Relaxed structures from a DFT study of Al(CH3)3 adsorbed on Al-terminated θ-CuAl2(001)

They can include metastable forms and reference structures, such as a clean host or a free molecule. Learned potentials proposed many of the starting structures, and made any amorphous part.

A slab (Al65C3Cu24H9), relaxed in rev-vdW-DF2 with the first 48 atoms held:
101
Lattice="12.0884 0 0 0 12.0884 0 0 0 25" pbc="T T F"
Al 3.979 0.957 6
Al 10.023 0.957 6
Al 0.957 2.065 6
Al 7.001 2.065 6
Al 5.088 3.979 6
Al 11.132 3.979 6
Al 2.065 5.088 6
Al 8.11 5.088 6
Al 3.979 7.001 6
Al 10.023 7.001 6
Al 0.957 8.11 6
Al 7.001 8.11 6
Al 5.088 10.023 6
Al 11.132 10.023 6
Al 2.065 11.132 6
Al 8.11 11.132 6
Cu 0 0 7.218
Cu 6.044 0 7.218
Cu 3.022 3.022 7.218
Cu 9.066 3.022 7.218
Cu 0 6.044 7.218
Cu 6.044 6.044 7.218
Cu 3.022 9.066 7.218
Cu 9.066 9.066 7.218
Al 2.065 0.957 8.435
Al 8.11 0.957 8.435
Al 5.088 2.065 8.435
Al 11.132 2.065 8.435
Al 0.957 3.979 8.435
Al 7.001 3.979 8.435
Al 3.979 5.088 8.435
Al 10.023 5.088 8.435
Al 2.065 7.001 8.435
Al 8.11 7.001 8.435
Al 5.088 8.11 8.435
Al 11.132 8.11 8.435
Al 0.957 10.023 8.435
Al 7.001 10.023 8.435
Al 3.979 11.132 8.435
Al 10.023 11.132 8.435
Cu 0 0 9.653
Cu 6.044 0 9.653
Cu 3.022 3.022 9.653
Cu 9.066 3.022 9.653
Cu 0 6.044 9.653
Cu 6.044 6.044 9.653
Cu 3.022 9.066 9.653
Cu 9.066 9.066 9.653
Al 3.953 0.968 10.816
Al 10.021 0.959 10.821
Al 6.985 2.085 10.787
Al 5.08 3.97 10.837
Al 11.162 3.951 10.777
Al 8.132 5.101 10.804
Al 3.948 6.989 10.78
Al 10.017 6.996 10.821
Al 0.936 8.147 10.784
Al 6.991 8.127 10.814
Al 5.093 10.02 10.823
Al 11.135 10.037 10.825
Al 8.124 11.148 10.813
Al 2.08 11.166 10.778
Al 0.98 2.068 10.867
Al 2.048 5.072 10.868
Cu 12.082 0.034 12.137
Cu 9.059 3.021 12.096
Cu 0.002 6.081 12.114
Cu 6.076 6.053 12.111
Cu 3.032 9.108 12.094
Cu 9.072 9.072 12.131
Cu 6.04 12.069 12.112
Cu 2.987 3.048 12.291
Al 11.175 2.178 13.049
Al 3.955 5.274 13.039
Al 3.87 11.251 13.029
Al 8.106 0.954 13.101
Al 5.189 2.079 13.061
Al 6.996 3.961 13.087
Al 10.026 5.077 13.092
Al 8.181 6.95 13.088
Al 2.068 7.081 13.075
Al 5.092 8.12 13.099
Al 11.19 8.189 13.088
Al 0.965 10.042 13.087
Al 6.956 9.968 13.094
Al 9.966 11.189 13.1
Al 1.964 0.95 13.313
Al 0.851 4.107 13.264
Al 2.724 3.043 14.85
H 0.53 5.201 15.126
H 1.033 0.485 15.305
C 1.839 1.209 15.535
C 1.247 4.439 15.487
H 2.666 0.638 15.981
H 1.991 5.045 16.032
H 4.732 4.193 16.058
H 4.887 2.43 16.18
C 4.162 3.259 16.191
H 0.669 3.833 16.203
H 1.374 1.825 16.327
H 3.702 3.287 17.195

A slab (Al65C3Cu24H9), relaxed in rev-vdW-DF2 with the first 48 atoms held:
101
Lattice="12.0884 0 0 0 12.0884 0 0 0 25" pbc="T T F"
Al 3.979 0.957 6
Al 10.023 0.957 6
Al 0.957 2.065 6
Al 7.001 2.065 6
Al 5.088 3.979 6
Al 11.132 3.979 6
Al 2.065 5.088 6
Al 8.11 5.088 6
Al 3.979 7.001 6
Al 10.023 7.001 6
Al 0.957 8.11 6
Al 7.001 8.11 6
Al 5.088 10.023 6
Al 11.132 10.023 6
Al 2.065 11.132 6
Al 8.11 11.132 6
Cu 0 0 7.218
Cu 6.044 0 7.218
Cu 3.022 3.022 7.218
Cu 9.066 3.022 7.218
Cu 0 6.044 7.218
Cu 6.044 6.044 7.218
Cu 3.022 9.066 7.218
Cu 9.066 9.066 7.218
Al 2.065 0.957 8.435
Al 8.11 0.957 8.435
Al 5.088 2.065 8.435
Al 11.132 2.065 8.435
Al 0.957 3.979 8.435
Al 7.001 3.979 8.435
Al 3.979 5.088 8.435
Al 10.023 5.088 8.435
Al 2.065 7.001 8.435
Al 8.11 7.001 8.435
Al 5.088 8.11 8.435
Al 11.132 8.11 8.435
Al 0.957 10.023 8.435
Al 7.001 10.023 8.435
Al 3.979 11.132 8.435
Al 10.023 11.132 8.435
Cu 0 0 9.653
Cu 6.044 0 9.653
Cu 3.022 3.022 9.653
Cu 9.066 3.022 9.653
Cu 0 6.044 9.653
Cu 6.044 6.044 9.653
Cu 3.022 9.066 9.653
Cu 9.066 9.066 9.653
Al 3.977 0.933 10.8
Al 10.021 0.945 10.817
Al 0.955 2.067 10.832
Al 6.997 2.063 10.823
Al 5.105 3.956 10.807
Al 11.151 3.96 10.815
Al 2.078 5.09 10.816
Al 8.124 5.095 10.816
Al 3.961 6.987 10.811
Al 10.016 6.987 10.817
Al 0.961 8.114 10.822
Al 6.983 8.127 10.798
Al 5.079 10.032 10.843
Al 11.154 10.005 10.805
Al 2.088 11.133 10.798
Al 8.126 11.149 10.809
Cu 3.033 3.003 12.115
Cu 9.08 3.018 12.123
Cu 0.006 6.032 12.123
Cu 6.047 6.02 12.113
Cu 9.092 9.061 12.113
Cu 0.017 12.077 12.114
Cu 3.047 9.094 12.161
Cu 6.024 12.066 12.157
Al 2.231 0.788 12.971
Al 8.145 0.926 13.11
Al 5.142 2.107 13.082
Al 11.174 2.081 13.112
Al 0.942 3.937 13.111
Al 6.996 3.949 13.112
Al 3.945 5.104 13.097
Al 9.986 5.125 13.094
Al 2.095 6.971 13.112
Al 8.127 6.982 13.098
Al 5.152 8.099 13.064
Al 11.169 8.12 13.109
Al 0.919 9.975 13.082
Al 7.014 9.958 13.062
Al 10.008 11.162 13.097
Al 4.176 10.95 13.446
Al 2.846 0.057 15.496
H 4.404 9.619 15.602
C 4.498 10.716 15.609
H 5.564 10.988 15.584
H 4.557 1.978 16.02
H 1.221 10.125 15.978
H 0.362 11.673 16.119
H 2.89 2.555 16.2
C 1.324 11.172 16.311
C 3.551 1.689 16.368
H 4.185 10.991 16.639
H 1.464 11.143 17.407
H 3.618 1.533 17.459

A slab (Al65C3Cu24H9), relaxed in rev-vdW-DF2 with the first 48 atoms held:
101
Lattice="12.0884 0 0 0 12.0884 0 0 0 25" pbc="T T F"
Al 3.979 0.957 6
Al 10.023 0.957 6
Al 0.957 2.065 6
Al 7.001 2.065 6
Al 5.088 3.979 6
Al 11.132 3.979 6
Al 2.065 5.088 6
Al 8.11 5.088 6
Al 3.979 7.001 6
Al 10.023 7.001 6
Al 0.957 8.11 6
Al 7.001 8.11 6
Al 5.088 10.023 6
Al 11.132 10.023 6
Al 2.065 11.132 6
Al 8.11 11.132 6
Cu 0 0 7.218
Cu 6.044 0 7.218
Cu 3.022 3.022 7.218
Cu 9.066 3.022 7.218
Cu 0 6.044 7.218
Cu 6.044 6.044 7.218
Cu 3.022 9.066 7.218
Cu 9.066 9.066 7.218
Al 2.065 0.957 8.435
Al 8.11 0.957 8.435
Al 5.088 2.065 8.435
Al 11.132 2.065 8.435
Al 0.957 3.979 8.435
Al 7.001 3.979 8.435
Al 3.979 5.088 8.435
Al 10.023 5.088 8.435
Al 2.065 7.001 8.435
Al 8.11 7.001 8.435
Al 5.088 8.11 8.435
Al 11.132 8.11 8.435
Al 0.957 10.023 8.435
Al 7.001 10.023 8.435
Al 3.979 11.132 8.435
Al 10.023 11.132 8.435
Cu 0 0 9.653
Cu 6.044 0 9.653
Cu 3.022 3.022 9.653
Cu 9.066 3.022 9.653
Cu 0 6.044 9.653
Cu 6.044 6.044 9.653
Cu 3.022 9.066 9.653
Cu 9.066 9.066 9.653
Al 3.978 0.955 10.832
Al 10.02 0.96 10.823
Al 0.955 2.077 10.816
Al 7 2.089 10.8
Al 5.111 3.977 10.798
Al 11.148 3.961 10.809
Al 2.088 5.106 10.805
Al 8.101 5.078 10.844
Al 3.983 6.997 10.822
Al 10.005 6.983 10.798
Al 0.95 8.123 10.817
Al 6.983 8.124 10.811
Al 5.1 10.02 10.816
Al 11.146 10.015 10.816
Al 2.084 11.15 10.815
Al 8.127 11.154 10.807
Cu 0.013 0.005 12.123
Cu 6.055 0.019 12.115
Cu 3.039 3.033 12.114
Cu 0.025 6.049 12.113
Cu 3.027 9.079 12.123
Cu 9.07 9.091 12.113
Cu 9.044 3.045 12.158
Cu 6.069 6.018 12.16
Al 5.254 2.233 12.971
Al 2.108 0.941 13.112
Al 8.162 0.916 13.082
Al 11.167 2.096 13.11
Al 0.942 3.948 13.097
Al 3.94 5.137 13.081
Al 10.036 5.152 13.062
Al 2.101 6.992 13.11
Al 8.175 7.012 13.064
Al 5.118 8.142 13.111
Al 11.149 8.127 13.098
Al 0.919 9.985 13.093
Al 6.968 10.007 13.098
Al 3.964 11.174 13.111
Al 10.017 11.164 13.111
Al 7.194 4.165 13.447
Al 5.895 2.934 15.498
H 8.571 4.215 15.582
C 7.491 4.427 15.61
H 7.336 5.517 15.607
H 7.689 1.085 16.016
H 4.2 4.888 15.993
H 3.4 3.31 16.13
H 6.048 0.433 16.176
C 4.343 3.845 16.326
C 6.667 1.326 16.357
H 7.199 4.128 16.639
H 6.718 1.476 17.45
H 4.482 3.875 17.421

A slab (Al65C3Cu24H9), relaxed in rev-vdW-DF2 with the first 48 atoms held:
101
Lattice="12.0884 0 0 0 12.0884 0 0 0 25" pbc="T T F"
Al 3.979 0.957 6
Al 10.023 0.957 6
Al 0.957 2.065 6
Al 7.001 2.065 6
Al 5.088 3.979 6
Al 11.132 3.979 6
Al 2.065 5.088 6
Al 8.11 5.088 6
Al 3.979 7.001 6
Al 10.023 7.001 6
Al 0.957 8.11 6
Al 7.001 8.11 6
Al 5.088 10.023 6
Al 11.132 10.023 6
Al 2.065 11.132 6
Al 8.11 11.132 6
Cu 0 0 7.218
Cu 6.044 0 7.218
Cu 3.022 3.022 7.218
Cu 9.066 3.022 7.218
Cu 0 6.044 7.218
Cu 6.044 6.044 7.218
Cu 3.022 9.066 7.218
Cu 9.066 9.066 7.218
Al 2.065 0.957 8.435
Al 8.11 0.957 8.435
Al 5.088 2.065 8.435
Al 11.132 2.065 8.435
Al 0.957 3.979 8.435
Al 7.001 3.979 8.435
Al 3.979 5.088 8.435
Al 10.023 5.088 8.435
Al 2.065 7.001 8.435
Al 8.11 7.001 8.435
Al 5.088 8.11 8.435
Al 11.132 8.11 8.435
Al 0.957 10.023 8.435
Al 7.001 10.023 8.435
Al 3.979 11.132 8.435
Al 10.023 11.132 8.435
Cu 0 0 9.653
Cu 6.044 0 9.653
Cu 3.022 3.022 9.653
Cu 9.066 3.022 9.653
Cu 0 6.044 9.653
Cu 6.044 6.044 9.653
Cu 3.022 9.066 9.653
Cu 9.066 9.066 9.653
Al 3.967 0.947 10.816
Al 10.024 0.967 10.814
Al 0.936 2.087 10.806
Al 6.992 2.086 10.818
Al 5.101 3.973 10.82
Al 2.055 5.086 10.815
Al 8.111 5.111 10.783
Al 3.942 6.966 10.781
Al 9.999 6.999 10.783
Al 0.936 8.118 10.818
Al 7.022 8.089 10.845
Al 5.111 9.999 10.808
Al 11.137 10.009 10.82
Al 2.075 11.144 10.816
Al 8.145 11.168 10.781
Al 11.124 3.986 10.856
Cu 0 -0.001 12.117
Cu 6.043 0.015 12.122
Cu 3.023 3.022 12.117
Cu 9.074 3.054 12.135
Cu 12.056 6.037 12.135
Cu 6.056 6.059 12.14
Cu 3.007 9.068 12.122
Cu 9.052 9.054 12.14
Al 9.801 5.309 13.02
Al 5.074 8.138 13.012
Al 6.974 10.037 13.012
Al 8.152 0.943 13.093
Al 2.07 0.952 13.109
Al 5.12 2.11 13.103
Al 11.165 2.09 13.112
Al 0.932 3.945 13.112
Al 6.976 3.965 13.1
Al 3.945 5.11 13.094
Al 2.079 6.959 13.092
Al 11.147 8.135 13.099
Al 0.913 9.991 13.103
Al 3.922 11.189 13.08
Al 10.001 11.165 13.095
Al 7.919 7.191 13.448
Al 6.388 8.723 15.398
H 7.697 6.141 15.7
C 7.887 7.225 15.685
H 8.975 7.401 15.685
H 4.462 6.969 15.896
H 8.148 10.641 15.898
H 3.868 8.633 16.085
H 6.487 11.25 16.068
C 4.742 7.98 16.232
C 7.132 10.371 16.228
H 7.578 7.554 16.703
H 4.929 7.924 17.321
H 7.176 10.192 17.318

A slab (Al65C3Cu24H9), relaxed in rev-vdW-DF2 with the first 48 atoms held:
101
Lattice="12.0884 0 0 0 12.0884 0 0 0 25" pbc="T T F"
Al 3.979 0.957 6
Al 10.023 0.957 6
Al 0.957 2.065 6
Al 7.001 2.065 6
Al 5.088 3.979 6
Al 11.132 3.979 6
Al 2.065 5.088 6
Al 8.11 5.088 6
Al 3.979 7.001 6
Al 10.023 7.001 6
Al 0.957 8.11 6
Al 7.001 8.11 6
Al 5.088 10.023 6
Al 11.132 10.023 6
Al 2.065 11.132 6
Al 8.11 11.132 6
Cu 0 0 7.218
Cu 6.044 0 7.218
Cu 3.022 3.022 7.218
Cu 9.066 3.022 7.218
Cu 0 6.044 7.218
Cu 6.044 6.044 7.218
Cu 3.022 9.066 7.218
Cu 9.066 9.066 7.218
Al 2.065 0.957 8.435
Al 8.11 0.957 8.435
Al 5.088 2.065 8.435
Al 11.132 2.065 8.435
Al 0.957 3.979 8.435
Al 7.001 3.979 8.435
Al 3.979 5.088 8.435
Al 10.023 5.088 8.435
Al 2.065 7.001 8.435
Al 8.11 7.001 8.435
Al 5.088 8.11 8.435
Al 11.132 8.11 8.435
Al 0.957 10.023 8.435
Al 7.001 10.023 8.435
Al 3.979 11.132 8.435
Al 10.023 11.132 8.435
Cu 0 0 9.653
Cu 6.044 0 9.653
Cu 3.022 3.022 9.653
Cu 9.066 3.022 9.653
Cu 0 6.044 9.653
Cu 6.044 6.044 9.653
Cu 3.022 9.066 9.653
Cu 9.066 9.066 9.653
Al 10.009 0.949 10.816
Al 3.967 0.954 10.816
Al 0.939 2.088 10.806
Al 6.982 2.084 10.815
Al 5.089 3.977 10.832
Al 11.135 3.982 10.822
Al 2.067 5.111 10.799
Al 8.112 5.099 10.816
Al 3.956 6.999 10.799
Al 10.008 6.983 10.81
Al 0.966 8.101 10.844
Al 6.978 8.127 10.806
Al 5.084 10.019 10.823
Al 11.15 10.005 10.798
Al 2.083 11.147 10.81
Al 8.117 11.146 10.816
Cu 6.039 0.013 12.123
Cu 12.084 0.025 12.113
Cu 3.011 3.04 12.114
Cu 9.053 3.027 12.123
Cu 6.026 6.055 12.114
Cu 9.042 9.07 12.113
Cu 0.024 6.067 12.16
Cu 2.999 9.042 12.16
Al 3.812 5.254 12.971
Al 2.097 0.941 13.097
Al 8.148 0.919 13.093
Al 5.103 2.108 13.111
Al 11.139 2.099 13.111
Al 0.906 3.939 13.081
Al 6.958 3.963 13.111
Al 9.989 5.118 13.111
Al 8.125 6.969 13.098
Al 5.128 8.161 13.081
Al 11.12 8.174 13.063
Al 0.892 10.035 13.062
Al 6.968 10.016 13.111
Al 10.005 11.15 13.098
Al 3.948 11.165 13.111
Al 1.876 7.19 13.447
Al 3.138 5.921 15.498
H 0.51 7.271 15.602
C 1.593 7.467 15.609
H 1.764 8.554 15.586
H 1.255 4.154 16.004
H 4.918 7.788 16.006
H 2.863 3.421 16.153
H 5.639 6.174 16.154
C 2.288 4.342 16.341
C 4.722 6.756 16.343
H 1.9 7.184 16.639
H 2.248 4.487 17.435
H 4.578 6.796 17.437
